Relaxed surfaces of Hg2As3P (Cm)

Miller indices refer to the conventional cell with roughly a = 8.9 Å, b = 3.5 Å, c = 11.1 Å, beta = 121.2°. A slab's termination, or an adsorbate's site, needn't be the most stable one. Unless it was free, the lattice is the bulk crystal's, which may come from another functional.

A (100) slab (12 As, 8 Hg and 4 P atoms), relaxed in r2SCAN with the first 12 atoms held:
24
Lattice="3.5223 0 0 0 11.3453 0 0 0 26.7515" pbc="T T F"
As 1.761 3.711 10.768
P 0 9.445 10.856
Hg 1.761 6.209 11.487
Hg 0 0.486 11.588
As 1.761 8.702 12.234
As 0 2.976 12.285
As 0 5.781 14.467
P 1.761 0.17 14.554
Hg 0 8.279 15.186
Hg 1.761 2.556 15.287
As 0 10.772 15.933
As 1.761 5.046 15.983
As 0 1.656 7.044
P 1.761 7.393 7.18
Hg 0 4.139 7.84
Hg 1.761 9.767 7.961
As 1.761 0.95 8.582
As 0 6.658 8.569
P 0 2.237 18.221
As 1.761 7.861 18.172
Hg 1.761 10.39 18.842
Hg 0 4.662 18.871
As 1.761 1.536 19.634
As 0 7.122 19.696
